Relaxed structures from a DFT study of Sn on Si's site at the Frank partial of interstitial type in Si (Fd-3m)

They can include metastable forms and reference structures, such as a clean host or a free molecule. Learned potentials proposed many of the starting structures, and made any amorphous part.

The defect in the dipole's cell (Si623Sn, charge +2), relaxed in r2SCAN:
624
Lattice="20.0514 -20.3168 -0.0005 20.2121 20.3168 -0.0013 0 0 15.3992" pbc="T T T"
Si 25.362 -12.387 0.024
Si 18.646 -9.758 0.019
Si 14.121 -9.159 0.003
Si 20.894 -9.013 0.04
Si 14.136 -6.769 0.042
Si 25.559 6.795 0.038
Si 18.8 9.017 0.038
Si 25.579 9.185 0
Si 21.048 9.767 0.016
Si 14.34 12.397 0.022
Si 25.375 -10.042 0.061
Si 27.663 -9.515 0.103
Si 27.658 -7.13 0.119
Si 20.914 -6.664 0.08
Si 29.929 -6.556 0.132
Si 23.191 -5.984 0.1
Si 16.37 -5.896 0.067
Si 23.226 -3.614 0.138
Si 16.381 -3.517 0.118
Si 11.799 -2.815 0.12
Si 18.659 -2.737 0.129
Si 21.033 2.751 0.127
Si 27.91 3.018 0.097
Si 23.31 3.535 0.114
Si 16.451 3.604 0.141
Si 23.327 5.915 0.064
Si 16.495 5.979 0.101
Si 9.775 6.562 0.133
Si 18.774 6.667 0.078
Si 12.043 7.14 0.12
Si 12.039 9.524 0.103
Si 14.326 10.053 0.06
Si 29.95 -4.157 0.179
Si 25.508 -2.917 0.161
Si 18.704 -0.365 0.191
Si 20.978 0.379 0.19
Si 14.164 2.895 0.169
Si 9.758 4.162 0.18
Si 25.363 -0.52 0.257
Si 14.175 0.474 0.279
Si 11.915 -0.295 0.426
Sn 27.79 0.352 0.462
Si 8.302 -1.344 1.466
Si 31.385 1.34 1.466
Si 6.015 -1.137 1.593
Si 33.676 1.151 1.595
Si 35.867 -1.952 1.734
Si 33.762 -1.114 1.653
Si 5.957 1.127 1.661
Si 3.849 1.962 1.738
Si 37.823 1.983 1.73
Si 22.094 18.346 1.729
Si 19.947 19.159 1.746
Si 19.756 -19.145 1.751
Si 17.566 -15.992 1.835
Si 6.385 -4.771 1.836
Si 8.503 -3.64 1.836
Si 31.197 3.645 1.832
Si 33.313 4.783 1.836
Si 22.135 16.005 1.831
Si 24.117 -16.053 1.872
Si 19.76 -15.198 1.855
Si 13.085 -13.205 1.867
Si 26.443 -13.245 1.948
Si 19.756 -12.867 1.898
Si 15.267 -12.23 1.887
Si 21.991 -12.139 1.921
Si 15.275 -9.872 1.925
Si 10.81 -9.572 1.89
Si 17.502 -9.016 1.947
Si 10.858 -7.193 1.887
Si 33.339 -4.734 1.899
Si 35.638 -4.252 1.867
Si 6.364 4.744 1.902
Si 28.84 7.223 1.888
Si 22.195 9.029 1.944
Si 28.887 9.6 1.892
Si 24.421 9.889 1.922
Si 17.71 12.149 1.918
Si 24.431 12.245 1.884
Si 19.945 12.879 1.895
Si 26.614 13.22 1.863
Si 13.261 13.255 1.947
Si 19.941 15.209 1.85
Si 28.742 -10.435 2.031
Si 22.01 -9.804 1.962
Si 24.288 -9.18 1.988
Si 31.006 -7.493 2.042
Si 24.307 -6.817 2.023
Si 17.518 -6.654 1.989
Si 26.59 -6.198 2.047
Si 12.979 -6.032 1.97
Si 19.779 -5.881 2.009
Si 12.967 -3.595 2.035
Si 24.47 2.753 2.04
Si 19.881 3.528 2.049
Si 26.723 3.654 2.042
Si 19.915 5.892 2.006
Si 26.709 6.079 1.981
Si 13.108 6.207 2.048
Si 22.176 6.668 1.986
Si 15.39 6.825 2.022
Si 8.698 7.499 2.043
Si 15.412 9.189 1.987
Si 17.688 9.814 1.96
Si 10.962 10.443 2.031
Si 26.623 -3.79 2.085
Si 19.809 -3.517 2.051
Si 22.096 -2.787 2.069
Si 15.227 -2.736 2.05
Si 22.098 -0.408 2.135
Si 17.567 0.422 2.125
Si 17.593 2.798 2.068
Si 10.791 3.157 2.139
Si 13.071 3.8 2.084
Si 28.918 -3.187 2.162
Si 15.302 -0.341 2.177
Si 24.357 0.353 2.184
Si 10.878 0.719 2.424
Si 28.899 -0.788 2.569
Si 8.826 -0.073 3.33
Si 30.928 0.084 3.364
Si 5.038 -1.929 3.54
Si 34.661 1.941 3.54
Si 32.583 -1.588 3.584
Si 2.884 -1.157 3.643
Si 36.815 1.173 3.644
Si 7.157 1.595 3.578
Si 20.767 -18.337 3.679
Si 36.856 -1.143 3.659
Si 2.851 1.157 3.664
Si 18.941 18.349 3.678
Si 20.833 -15.995 3.775
Si 23.051 -15.255 3.8
Si 16.473 -15.226 3.765
Si 16.434 -12.903 3.808
Si 23.08 -12.941 3.843
Si 18.646 -12.094 3.826
Si 11.958 -10.231 3.816
Si 9.709 -6.542 3.801
Si 5.183 -4.219 3.751
Si 9.729 -4.151 3.785
Si 32.264 -3.873 3.822
Si 7.441 3.883 3.823
Si 29.974 4.167 3.78
Si 34.517 4.232 3.752
Si 29.992 6.56 3.799
Si 32.126 7.721 3.794
Si 27.74 10.253 3.816
Si 21.054 12.107 3.824
Si 27.786 12.617 3.794
Si 23.266 12.918 3.805
Si 16.622 12.952 3.841
Si 23.227 15.239 3.762
Si 16.651 15.266 3.795
Si 18.869 16.007 3.771
Si 25.362 -12.388 3.874
Si 25.375 -10.043 3.911
Si 18.65 -9.754 3.868
Si 14.118 -9.164 3.853
Si 20.899 -9.006 3.89
Si 14.135 -6.772 3.892
Si 20.922 -6.655 3.93
Si 16.368 -5.898 3.918
Si 23.327 5.913 3.915
Si 18.775 6.667 3.928
Si 25.554 6.806 3.899
Si 18.8 9.017 3.888
Si 25.576 9.193 3.855
Si 21.048 9.767 3.866
Si 14.326 10.052 3.91
Si 14.34 12.397 3.873
Si 27.662 -9.516 3.953
Si 27.659 -7.132 3.969
Si 29.933 -6.57 3.989
Si 23.202 -5.968 3.951
Si 29.952 -4.179 4.044
Si 23.242 -3.592 3.99
Si 16.38 -3.518 3.969
Si 25.53 -2.885 4.018
Si 11.799 -2.815 3.97
Si 18.657 -2.737 3.98
Si 18.697 -0.365 4.046
Si 20.967 0.379 4.049
Si 21.034 2.75 3.977
Si 27.903 2.832 3.962
Si 14.165 2.895 4.018
Si 23.315 3.531 3.963
Si 16.451 3.604 3.991
Si 9.757 4.162 4.029
Si 16.495 5.979 3.95
Si 9.775 6.562 3.983
Si 12.043 7.14 3.97
Si 12.039 9.524 3.953
Si 25.522 -0.464 4.121
Si 14.175 0.474 4.129
Si 11.915 -0.295 4.276
Si 27.786 0.302 4.311
Si 8.302 -1.343 5.316
Si 31.42 1.36 5.336
Si 6.014 -1.137 5.442
Si 33.768 -1.113 5.514
Si 5.957 1.127 5.51
Si 33.704 1.152 5.456
Si 19.755 -19.144 5.601
Si 35.871 -1.952 5.591
Si 3.849 1.962 5.588
Si 37.821 1.983 5.579
Si 22.093 18.347 5.579
Si 19.947 19.16 5.598
Si 24.117 -16.054 5.722
Si 17.566 -15.992 5.685
Si 19.761 -15.197 5.705
Si 13.087 -13.203 5.716
Si 19.757 -12.866 5.747
Si 15.269 -12.228 5.736
Si 10.81 -9.576 5.738
Si 10.858 -7.195 5.736
Si 6.384 -4.77 5.686
Si 33.34 -4.733 5.748
Si 35.639 -4.252 5.718
Si 8.502 -3.639 5.686
Si 31.199 3.658 5.684
Si 33.316 4.787 5.686
Si 28.84 7.212 5.732
Si 28.888 9.592 5.738
Si 24.43 12.248 5.736
Si 19.945 12.879 5.744
Si 26.613 13.221 5.713
Si 19.941 15.21 5.7
Si 22.135 16.006 5.68
Si 26.443 -13.246 5.798
Si 21.992 -12.138 5.771
Si 15.276 -9.871 5.775
Si 22.012 -9.802 5.812
Si 24.289 -9.178 5.837
Si 17.503 -9.014 5.796
Si 17.52 -6.653 5.838
Si 12.978 -6.033 5.82
Si 6.364 4.743 5.752
Si 26.719 6.05 5.816
Si 22.177 6.666 5.836
Si 22.195 9.028 5.794
Si 15.412 9.188 5.837
Si 17.688 9.814 5.81
Si 24.419 9.893 5.776
Si 17.71 12.149 5.768
Si 13.262 13.256 5.798
Si 28.742 -10.436 5.881
Si 31.008 -7.499 5.897
Si 24.31 -6.814 5.872
Si 26.592 -6.197 5.897
Si 19.782 -5.879 5.858
Si 26.628 -3.789 5.932
Si 12.967 -3.596 5.885
Si 19.812 -3.515 5.9
Si 22.1 -2.785 5.918
Si 15.226 -2.736 5.901
Si 24.47 2.749 5.894
Si 17.594 2.798 5.918
Si 19.883 3.529 5.899
Si 26.73 3.61 5.877
Si 13.071 3.8 5.934
Si 19.915 5.892 5.857
Si 13.108 6.206 5.897
Si 15.39 6.825 5.872
Si 8.698 7.499 5.893
Si 10.963 10.439 5.884
Si 28.909 -3.146 5.989
Si 22.123 -0.409 5.972
Si 15.299 -0.341 6.029
Si 17.563 0.422 5.977
Si 24.391 0.353 6.019
Si 10.791 3.157 5.988
Si 28.821 -0.703 6.296
Si 10.877 0.719 6.273
Si 8.826 -0.073 7.179
Si 30.879 0.087 7.188
Si 5.039 -1.927 7.39
Si 32.551 -1.582 7.424
Si 7.156 1.595 7.428
Si 34.675 1.945 7.4
Si 20.766 -18.337 7.529
Si 2.884 -1.157 7.494
Si 36.86 -1.142 7.514
Si 2.851 1.158 7.514
Si 36.825 1.173 7.499
Si 18.943 18.348 7.531
Si 20.834 -15.994 7.625
Si 23.052 -15.255 7.649
Si 16.474 -15.223 7.615
Si 9.709 -6.543 7.65
Si 5.183 -4.217 7.601
Si 9.729 -4.151 7.634
Si 29.971 4.17 7.631
Si 34.518 4.235 7.603
Si 29.99 6.561 7.648
Si 32.125 7.721 7.643
Si 27.787 12.614 7.642
Si 23.226 15.242 7.612
Si 16.652 15.265 7.646
Si 18.87 16.006 7.621
Si 16.436 -12.901 7.658
Si 23.08 -12.941 7.693
Si 25.362 -12.387 7.723
Si 18.648 -12.093 7.676
Si 11.958 -10.23 7.665
Si 18.651 -9.753 7.718
Si 14.118 -9.164 7.702
Si 20.9 -9.004 7.74
Si 14.136 -6.772 7.741
Si 32.261 -3.87 7.668
Si 7.441 3.883 7.673
Si 25.563 6.787 7.738
Si 18.799 9.017 7.738
Si 25.581 9.181 7.699
Si 21.047 9.767 7.715
Si 27.741 10.248 7.663
Si 21.053 12.108 7.673
Si 14.341 12.397 7.723
Si 23.263 12.922 7.654
Si 16.623 12.951 7.691
Si 25.376 -10.042 7.76
Si 27.663 -9.516 7.802
Si 27.659 -7.131 7.818
Si 20.924 -6.654 7.779
Si 29.927 -6.554 7.83
Si 23.204 -5.967 7.8
Si 16.369 -5.897 7.767
Si 23.245 -3.591 7.839
Si 16.381 -3.517 7.818
Si 11.798 -2.815 7.819
Si 18.659 -2.737 7.828
Si 21.037 2.75 7.827
Si 27.899 2.832 7.814
Si 23.316 3.53 7.814
Si 16.451 3.604 7.84
Si 23.329 5.911 7.764
Si 16.494 5.979 7.8
Si 9.775 6.561 7.832
Si 18.773 6.667 7.778
Si 12.044 7.137 7.82
Si 12.041 9.519 7.803
Si 14.327 10.052 7.76
Si 29.945 -4.153 7.876
Si 25.532 -2.882 7.865
Si 18.708 -0.365 7.891
Si 20.985 0.378 7.89
Si 14.164 2.895 7.868
Si 9.757 4.162 7.879
Si 25.519 -0.459 7.975
Si 14.171 0.475 7.979
Si 11.912 -0.295 8.125
Si 27.779 0.311 8.13
Si 8.303 -1.343 9.165
Si 31.403 1.359 9.168
Si 6.015 -1.137 9.292
Si 33.689 1.153 9.299
Si 35.855 -1.949 9.436
Si 33.746 -1.112 9.355
Si 5.957 1.127 9.361
Si 3.849 1.962 9.438
Si 37.828 1.985 9.433
Si 22.096 18.347 9.431
Si 19.95 19.16 9.449
Si 19.759 -19.145 9.453
Si 17.569 -15.99 9.534
Si 6.385 -4.77 9.535
Si 8.502 -3.639 9.535
Si 31.198 3.657 9.532
Si 33.315 4.789 9.535
Si 22.135 16.006 9.532
Si 24.117 -16.054 9.571
Si 19.762 -15.196 9.554
Si 13.086 -13.201 9.565
Si 26.443 -13.246 9.648
Si 19.757 -12.865 9.597
Si 15.269 -12.227 9.586
Si 21.992 -12.138 9.62
Si 15.276 -9.87 9.624
Si 10.81 -9.574 9.588
Si 17.503 -9.014 9.646
Si 10.858 -7.195 9.585
Si 33.338 -4.731 9.596
Si 35.637 -4.251 9.566
Si 6.364 4.743 9.601
Si 28.84 7.214 9.582
Si 22.195 9.029 9.642
Si 28.888 9.594 9.587
Si 24.419 9.893 9.616
Si 17.71 12.149 9.619
Si 24.43 12.248 9.58
Si 19.945 12.878 9.595
Si 26.613 13.221 9.56
Si 13.26 13.257 9.646
Si 19.941 15.209 9.551
Si 28.741 -10.437 9.73
Si 22.012 -9.802 9.662
Si 24.289 -9.178 9.687
Si 31.006 -7.498 9.735
Si 24.31 -6.814 9.721
Si 17.52 -6.653 9.688
Si 26.592 -6.197 9.746
Si 12.978 -6.032 9.669
Si 19.782 -5.879 9.707
Si 12.967 -3.596 9.734
Si 19.812 -3.516 9.749
Si 15.226 -2.736 9.749
Si 24.47 2.75 9.747
Si 19.881 3.529 9.746
Si 26.731 3.611 9.731
Si 19.914 5.892 9.705
Si 26.72 6.051 9.667
Si 13.108 6.206 9.749
Si 22.176 6.667 9.683
Si 15.39 6.825 9.722
Si 8.698 7.498 9.742
Si 15.412 9.188 9.686
Si 17.688 9.814 9.661
Si 10.962 10.439 9.728
Si 26.628 -3.789 9.779
Si 28.91 -3.147 9.833
Si 22.1 -2.786 9.766
Si 22.122 -0.409 9.822
Si 17.563 0.422 9.819
Si 17.593 2.798 9.767
Si 10.791 3.157 9.838
Si 13.071 3.8 9.784
Si 15.299 -0.341 9.874
Si 24.39 0.353 9.873
Si 28.824 -0.703 10.109
Si 10.878 0.719 10.124
Si 8.827 -0.073 11.03
Si 30.872 0.095 11.032
Si 5.041 -1.929 11.24
Si 34.667 1.944 11.243
Si 32.54 -1.579 11.274
Si 2.887 -1.157 11.345
Si 36.819 1.173 11.346
Si 7.157 1.595 11.278
Si 20.768 -18.337 11.38
Si 36.854 -1.142 11.357
Si 2.853 1.157 11.365
Si 34.52 4.236 11.449
Si 18.939 18.349 11.377
Si 20.834 -15.995 11.475
Si 23.051 -15.256 11.499
Si 16.476 -15.223 11.463
Si 16.436 -12.901 11.507
Si 23.079 -12.941 11.543
Si 18.647 -12.094 11.525
Si 11.958 -10.229 11.514
Si 9.709 -6.541 11.499
Si 5.184 -4.219 11.451
Si 9.729 -4.15 11.484
Si 32.261 -3.871 11.517
Si 7.441 3.884 11.523
Si 29.973 4.174 11.479
Si 29.992 6.565 11.497
Si 32.126 7.723 11.492
Si 25.576 9.193 11.543
Si 27.74 10.253 11.51
Si 21.055 12.107 11.523
Si 27.786 12.617 11.49
Si 23.266 12.918 11.503
Si 16.622 12.952 11.54
Si 23.228 15.239 11.462
Si 16.651 15.266 11.494
Si 18.869 16.007 11.47
Si 25.361 -12.389 11.573
Si 25.374 -10.044 11.61
Si 18.651 -9.753 11.567
Si 14.118 -9.163 11.551
Si 20.899 -9.006 11.589
Si 14.135 -6.771 11.591
Si 20.922 -6.655 11.629
Si 23.202 -5.969 11.649
Si 16.368 -5.898 11.616
Si 23.326 5.915 11.612
Si 16.495 5.979 11.65
Si 18.774 6.667 11.627
Si 25.554 6.806 11.577
Si 18.8 9.017 11.588
Si 21.048 9.767 11.565
Si 14.326 10.052 11.609
Si 14.34 12.397 11.571
Si 27.661 -9.518 11.652
Si 27.656 -7.135 11.667
Si 29.929 -6.57 11.671
Si 29.949 -4.179 11.711
Si 23.243 -3.593 11.687
Si 16.38 -3.518 11.667
Si 25.531 -2.886 11.713
Si 11.8 -2.815 11.669
Si 18.656 -2.738 11.677
Si 18.696 -0.366 11.735
Si 20.965 0.379 11.729
Si 21.032 2.751 11.675
Si 27.903 2.835 11.667
Si 14.164 2.895 11.718
Si 23.312 3.533 11.663
Si 16.451 3.604 11.69
Si 9.758 4.162 11.729
Si 9.775 6.562 11.682
Si 12.043 7.141 11.67
Si 12.039 9.524 11.652
Si 25.521 -0.464 11.825
Si 14.175 0.474 11.828
Si 11.915 -0.295 11.975
Si 27.788 0.298 11.955
Si 8.303 -1.344 13.016
Si 31.401 1.37 13.018
Si 6.016 -1.137 13.142
Si 33.687 1.155 13.146
Si 33.749 -1.11 13.198
Si 5.959 1.127 13.211
Si 19.755 -19.145 13.302
Si 35.857 -1.95 13.283
Si 3.851 1.962 13.288
Si 37.821 1.983 13.28
Si 22.095 18.346 13.278
Si 19.948 19.159 13.296
Si 24.118 -16.053 13.421
Si 17.566 -15.992 13.384
Si 19.76 -15.198 13.404
Si 13.088 -13.199 13.414
Si 19.755 -12.867 13.447
Si 15.27 -12.226 13.435
Si 10.81 -9.572 13.437
Si 10.858 -7.193 13.435
Si 6.385 -4.771 13.385
Si 33.339 -4.734 13.444
Si 35.637 -4.251 13.416
Si 8.503 -3.64 13.385
Si 31.204 3.669 13.38
Si 33.321 4.792 13.383
Si 28.84 7.223 13.428
Si 28.887 9.6 13.435
Si 24.431 12.245 13.433
Si 19.945 12.878 13.444
Si 26.614 13.22 13.412
Si 19.941 15.209 13.4
Si 22.135 16.005 13.38
Si 26.443 -13.245 13.498
Si 21.99 -12.14 13.47
Si 15.276 -9.87 13.474
Si 22.009 -9.805 13.511
Si 24.286 -9.182 13.536
Si 17.503 -9.015 13.495
Si 17.518 -6.654 13.537
Si 12.979 -6.032 13.519
Si 6.365 4.744 13.451
Si 26.709 6.079 13.5
Si 22.176 6.668 13.534
Si 22.195 9.029 13.493
Si 15.412 9.189 13.536
Si 17.689 9.814 13.51
Si 24.421 9.89 13.47
Si 17.71 12.149 13.468
Si 13.26 13.255 13.495
Si 28.741 -10.435 13.581
Si 31.004 -7.492 13.589
Si 24.305 -6.82 13.571
Si 26.587 -6.204 13.595
Si 19.779 -5.881 13.556
Si 26.624 -3.798 13.625
Si 12.967 -3.595 13.584
Si 19.808 -3.518 13.598
Si 22.095 -2.79 13.614
Si 15.227 -2.736 13.6
Si 17.593 2.798 13.617
Si 24.465 2.754 13.597
Si 19.881 3.529 13.597
Si 26.715 3.656 13.554
Si 13.071 3.801 13.634
Si 19.915 5.892 13.556
Si 13.108 6.207 13.598
Si 15.39 6.825 13.572
Si 8.698 7.499 13.592
Si 10.961 10.444 13.581
Si 28.918 -3.193 13.663
Si 22.094 -0.411 13.656
Si 15.301 -0.341 13.726
Si 17.566 0.422 13.673
Si 24.347 0.353 13.696
Si 10.791 3.157 13.688
Si 28.905 -0.789 13.845
Si 10.879 0.719 13.973
Si 8.827 -0.074 14.88
Si 30.889 0.065 14.857
Si 5.039 -1.929 15.089
Si 32.564 -1.59 15.125
Si 7.158 1.595 15.128
Si 34.662 1.941 15.094
Si 20.767 -18.337 15.229
Si 2.885 -1.158 15.193
Si 36.856 -1.143 15.205
Si 2.851 1.157 15.214
Si 36.816 1.173 15.196
Si 18.941 18.349 15.225
Si 20.833 -15.995 15.324
Si 23.051 -15.255 15.349
Si 16.473 -15.226 15.315
Si 5.184 -4.219 15.3
Si 9.729 -4.152 15.334
Si 30.002 4.228 15.328
Si 34.517 4.233 15.302
Si 30.002 6.599 15.349
Si 32.135 7.737 15.342
Si 27.787 12.614 15.342
Si 23.228 15.239 15.311
Si 16.65 15.266 15.344
Si 18.869 16.007 15.32
Si 16.433 -12.904 15.357
Si 23.08 -12.941 15.393
Si 18.644 -12.097 15.376
Si 11.961 -10.219 15.365
Si 9.709 -6.543 15.35
Si 32.266 -3.876 15.367
Si 7.441 3.883 15.373
Si 27.741 10.25 15.363
Si 21.054 12.107 15.373
Si 23.266 12.918 15.354
Si 16.622 12.952 15.39
